Relaxed structures: Ac2SH4

In Ac2SH4, one S atom in 7 was replaced by P or Br. All runs used one cell of 49 atoms, in which the atoms and the lattice relaxed.

Ac2SH4 (R-3m), relaxed in r2SCAN:
{"group": "R-3m", "cell": {"a": 4.199, "c": 22.915}, "sites": [["Ac", "6c", 0, 0, 0.2461], ["H", "6c", 0, 0, 0.1359], ["H", "6c", 0, 0, 0.4303], ["S", "3a", 0, 0, 0]]}

Ac2SH4 (R-3m), relaxed in r2SCAN+D3(BJ):
{"group": "R-3m", "cell": {"a": 4.182, "c": 22.789}, "sites": [["Ac", "6c", 0, 0, 0.246], ["H", "6c", 0, 0, 0.1357], ["H", "6c", 0, 0, 0.4307], ["S", "3a", 0, 0, 0]]}

Ac2SH4 (R-3m), relaxed in r2SCAN0:
{"group": "R-3m", "cell": {"a": 4.193, "c": 22.876}, "sites": [["Ac", "6c", 0, 0, 0.2461], ["H", "6c", 0, 0, 0.1358], ["H", "6c", 0, 0, 0.4301], ["S", "3a", 0, 0, 0]]}

P substituting for S in Ac2SH4 (R-3m), 1 in 7, spin-polarized, relaxed in r2SCAN:
{"group": "R-3", "cell": {"a": 11.146, "c": 22.833}, "sites": [["Ac", "6c", 0, 0, 0.245], ["Ac", "18f", 0.0467, 0.2376, 0.4205], ["Ac", "18f", 0.0482, 0.2416, 0.9133], ["H", "6c", 0, 0, 0.1302], ["H", "6c", 0, 0, 0.4305], ["H", "18f", 0.0452, 0.237, 0.5309], ["H", "18f", 0.0475, 0.2379, 0.0986], ["H", "18f", 0.0475, 0.2359, 0.8028], ["H", "18f", 0.0493, 0.2382, 0.2379], ["P", "3a", 0, 0, 0], ["S", "18f", 0.0466, 0.236, 0.6668]]}

P substituting for S in Ac2SH4 (R-3m), 1 in 7, spin-polarized, relaxed in PBEsol:
{"group": "R-3", "cell": {"a": 11.013, "c": 22.355}, "sites": [["Ac", "6c", 0, 0, 0.2455], ["Ac", "18f", 0.0467, 0.8089, 0.4201], ["Ac", "18f", 0.0481, 0.8073, 0.9137], ["H", "6c", 0, 0, 0.1292], ["H", "6c", 0, 0, 0.4316], ["H", "18f", 0.0444, 0.8079, 0.5318], ["H", "18f", 0.0471, 0.8113, 0.8017], ["H", "18f", 0.0475, 0.8098, 0.1025], ["H", "18f", 0.0495, 0.8113, 0.239], ["P", "3a", 0, 0, 0], ["S", "18f", 0.0473, 0.8107, 0.6667]]}

P substituting for S in Ac2SH4 (R-3m), 1 in 7, spin-polarized, relaxed in r2SCAN+D3(BJ):
{"group": "R-3", "cell": {"a": 11.101, "c": 22.701}, "sites": [["Ac", "6c", 0, 0, 0.2448], ["Ac", "18f", 0.0467, 0.809, 0.4206], ["Ac", "18f", 0.0482, 0.8066, 0.9132], ["H", "6c", 0, 0, 0.1301], ["H", "6c", 0, 0, 0.431], ["H", "18f", 0.0451, 0.8081, 0.531], ["H", "18f", 0.0475, 0.8115, 0.8027], ["H", "18f", 0.0475, 0.8097, 0.0992], ["H", "18f", 0.0494, 0.8112, 0.2375], ["P", "3a", 0, 0, 0], ["S", "18f", 0.0466, 0.8106, 0.6668]]}

P substituting for S in Ac2SH4 (R-3m), 1 in 7, spin-polarized, relaxed in r2SCAN0:
{"group": "R-3", "cell": {"a": 11.131, "c": 22.799}, "sites": [["Ac", "6c", 0, 0, 0.245], ["Ac", "18f", 0.0466, 0.2376, 0.4205], ["Ac", "18f", 0.0482, 0.2419, 0.9133], ["H", "6c", 0, 0, 0.1301], ["H", "6c", 0, 0, 0.4304], ["H", "18f", 0.0453, 0.2371, 0.5309], ["H", "18f", 0.0474, 0.2378, 0.0982], ["H", "18f", 0.0477, 0.2361, 0.8028], ["H", "18f", 0.0495, 0.2382, 0.2376], ["P", "3a", 0, 0, 0], ["S", "18f", 0.0465, 0.2359, 0.6669]]}

P substituting for S in Ac2SH4 (R-3m), 1 in 7, spin-polarized, relaxed in HSE06:
{"group": "R-3", "cell": {"a": 11.11, "c": 22.704}, "sites": [["Ac", "6c", 0, 0, 0.245], ["Ac", "18f", 0.0466, 0.2376, 0.4203], ["Ac", "18f", 0.0482, 0.2419, 0.9135], ["H", "6c", 0, 0, 0.129], ["H", "6c", 0, 0, 0.4304], ["H", "18f", 0.0451, 0.237, 0.5312], ["H", "18f", 0.0474, 0.2377, 0.0984], ["H", "18f", 0.0476, 0.2359, 0.8025], ["H", "18f", 0.0496, 0.2381, 0.238], ["P", "3a", 0, 0, 0], ["S", "18f", 0.0465, 0.2359, 0.6669]]}

Br substituting for S in Ac2SH4 (R-3m), 1 in 7, relaxed in r2SCAN:
{"group": "R-3", "cell": {"a": 11.125, "c": 23.08}, "sites": [["Ac", "6c", 0, 0, 0.2465], ["Ac", "18f", 0.0454, 0.2374, 0.4199], ["Ac", "18f", 0.048, 0.2448, 0.9093], ["Br", "3a", 0, 0, 0], ["H", "6c", 0, 0, 0.1358], ["H", "6c", 0, 0, 0.4286], ["H", "18f", 0.0465, 0.2345, 0.0927], ["H", "18f", 0.0474, 0.238, 0.5302], ["H", "18f", 0.0488, 0.2405, 0.8018], ["H", "18f", 0.0507, 0.2379, 0.2352], ["S", "18f", 0.0485, 0.2401, 0.6668]]}

Br substituting for S in Ac2SH4 (R-3m), 1 in 7, relaxed in PBEsol:
{"group": "R-3", "cell": {"a": 10.998, "c": 22.574}, "sites": [["Ac", "6c", 0, 0, 0.2465], ["Ac", "18f", 0.0457, 0.2374, 0.4196], ["Ac", "18f", 0.048, 0.2446, 0.9101], ["Br", "3a", 0, 0, 0], ["H", "6c", 0, 0, 0.1345], ["H", "6c", 0, 0, 0.4294], ["H", "18f", 0.0464, 0.2345, 0.0918], ["H", "18f", 0.0479, 0.2373, 0.5312], ["H", "18f", 0.0479, 0.2405, 0.8009], ["H", "18f", 0.0507, 0.2378, 0.2322], ["S", "18f", 0.0479, 0.2394, 0.6669]]}

Br substituting for S in Ac2SH4 (R-3m), 1 in 7, relaxed in r2SCAN+D3(BJ):
{"group": "R-3", "cell": {"a": 11.079, "c": 22.947}, "sites": [["Ac", "6c", 0, 0, 0.2464], ["Ac", "18f", 0.0454, 0.8081, 0.42], ["Ac", "18f", 0.048, 0.8033, 0.9094], ["Br", "3a", 0, 0, 0], ["H", "6c", 0, 0, 0.1356], ["H", "6c", 0, 0, 0.429], ["H", "18f", 0.0464, 0.812, 0.0928], ["H", "18f", 0.0475, 0.8097, 0.5303], ["H", "18f", 0.0486, 0.8081, 0.8017], ["H", "18f", 0.0507, 0.8128, 0.2344], ["S", "18f", 0.0484, 0.8084, 0.6668]]}

Br substituting for S in Ac2SH4 (R-3m), 1 in 7, relaxed in HSE06:
{"group": "R-3", "cell": {"a": 11.091, "c": 22.947}, "sites": [["Ac", "6c", 0, 0, 0.2469], ["Ac", "18f", 0.0453, 0.808, 0.4196], ["Ac", "18f", 0.048, 0.8032, 0.9095], ["Br", "3a", 0, 0, 0], ["H", "6c", 0, 0, 0.1351], ["H", "6c", 0, 0, 0.4279], ["H", "18f", 0.0464, 0.8119, 0.0927], ["H", "18f", 0.0472, 0.8095, 0.5305], ["H", "18f", 0.0488, 0.8087, 0.8014], ["H", "18f", 0.051, 0.8131, 0.2359], ["S", "18f", 0.0488, 0.8082, 0.6668]]}
